Relaxed structures: R3m MoS2(0001) on F-43m SiGe(110)

10 cells of MoS2(0001) on 4 of SiGe(110), with [10-10] along [001]; the film is strained by +0.5% and −1.5% in the plane and +0.7% along its normal. The learned potential PET-MAD placed the film on the substrate, for up to three pairs of terminations. DFT then relaxed up to 6 Å on each side of the interface, with the rest of the substrate held and the rest of the film rigid, and the same atoms of each slab alone.

The strained slab of R3m MoS2(0001) alone (40 Mo and 80 S atoms), relaxed in r2SCAN+rVV10:
120
Lattice="0 5.5305 0 -15.6426 0 0 0 0 35.84" pbc="T T F"
S -15.343 1.602 7.085
S -12.215 1.601 7.086
S -9.086 1.601 7.086
S -5.958 1.602 7.085
S -2.829 1.602 7.085
S -13.779 4.368 7.085
S -10.649 4.365 7.086
S -7.522 4.367 7.086
S -4.393 4.367 7.085
S -1.265 4.367 7.085
Mo -13.78 0.674 8.644
Mo -10.651 0.673 8.644
Mo -7.522 0.674 8.644
Mo -4.394 0.674 8.643
Mo -1.266 0.674 8.643
Mo -15.344 3.439 8.644
Mo -12.215 3.439 8.644
Mo -9.087 3.439 8.644
Mo -5.958 3.439 8.644
Mo -2.829 3.439 8.644
S -15.344 1.604 10.202
S -12.215 1.603 10.201
S -9.086 1.603 10.202
S -5.957 1.603 10.202
S -2.829 1.604 10.201
S -13.78 4.368 10.202
S -10.651 4.368 10.202
S -7.521 4.37 10.202
S -4.393 4.369 10.202
S -1.264 4.369 10.202
S -13.779 2.54 13.242
S -10.651 2.54 13.242
S -7.522 2.54 13.242
S -4.394 2.54 13.242
S -1.265 2.54 13.242
S -15.344 5.305 13.242
S -12.215 5.305 13.242
S -9.086 5.305 13.242
S -5.958 5.305 13.242
S -2.829 5.305 13.242
Mo -15.344 1.613 14.801
Mo -12.215 1.613 14.801
Mo -9.087 1.613 14.801
Mo -5.958 1.613 14.801
Mo -2.829 1.613 14.801
Mo -13.779 4.379 14.801
Mo -10.651 4.379 14.801
Mo -7.522 4.379 14.801
Mo -4.394 4.379 14.801
Mo -1.265 4.379 14.801
S -13.779 2.54 16.36
S -10.651 2.54 16.36
S -7.522 2.54 16.36
S -4.394 2.54 16.36
S -1.265 2.54 16.36
S -15.344 5.305 16.36
S -12.215 5.305 16.36
S -9.086 5.305 16.36
S -5.958 5.305 16.36
S -2.829 5.305 16.36
S -13.779 0.697 19.486
S -10.651 0.697 19.486
S -7.522 0.697 19.486
S -4.394 0.697 19.486
S -1.265 0.697 19.486
S -15.344 3.462 19.486
S -12.215 3.462 19.486
S -9.086 3.462 19.486
S -5.958 3.462 19.486
S -2.829 3.462 19.486
Mo -13.779 2.535 21.045
Mo -10.651 2.535 21.045
Mo -7.522 2.535 21.045
Mo -4.394 2.535 21.045
Mo -1.265 2.535 21.045
Mo -15.344 5.3 21.045
Mo -12.215 5.3 21.045
Mo -9.087 5.3 21.045
Mo -5.958 5.3 21.045
Mo -2.829 5.3 21.045
S -13.779 0.696 22.604
S -10.651 0.696 22.604
S -7.522 0.696 22.604
S -4.394 0.696 22.604
S -1.265 0.696 22.604
S -15.344 3.461 22.604
S -12.215 3.461 22.604
S -9.086 3.461 22.604
S -5.958 3.461 22.604
S -2.829 3.461 22.604
S -15.348 1.643 25.638
S -12.22 1.643 25.638
S -9.091 1.643 25.638
S -5.962 1.643 25.638
S -2.834 1.643 25.638
S -13.784 4.408 25.638
S -10.655 4.408 25.638
S -7.527 4.408 25.638
S -4.398 4.408 25.638
S -1.27 4.408 25.638
Mo -13.784 0.713 27.196
Mo -10.656 0.713 27.196
Mo -7.527 0.713 27.196
Mo -4.399 0.713 27.196
Mo -1.27 0.713 27.196
Mo -15.349 3.478 27.196
Mo -12.22 3.478 27.196
Mo -9.092 3.478 27.196
Mo -5.963 3.478 27.196
Mo -2.835 3.478 27.196
S -15.348 1.641 28.755
S -12.22 1.641 28.755
S -9.091 1.641 28.755
S -5.963 1.641 28.755
S -2.834 1.641 28.755
S -13.784 4.406 28.755
S -10.655 4.406 28.755
S -7.527 4.406 28.755
S -4.398 4.406 28.755
S -1.27 4.406 28.755
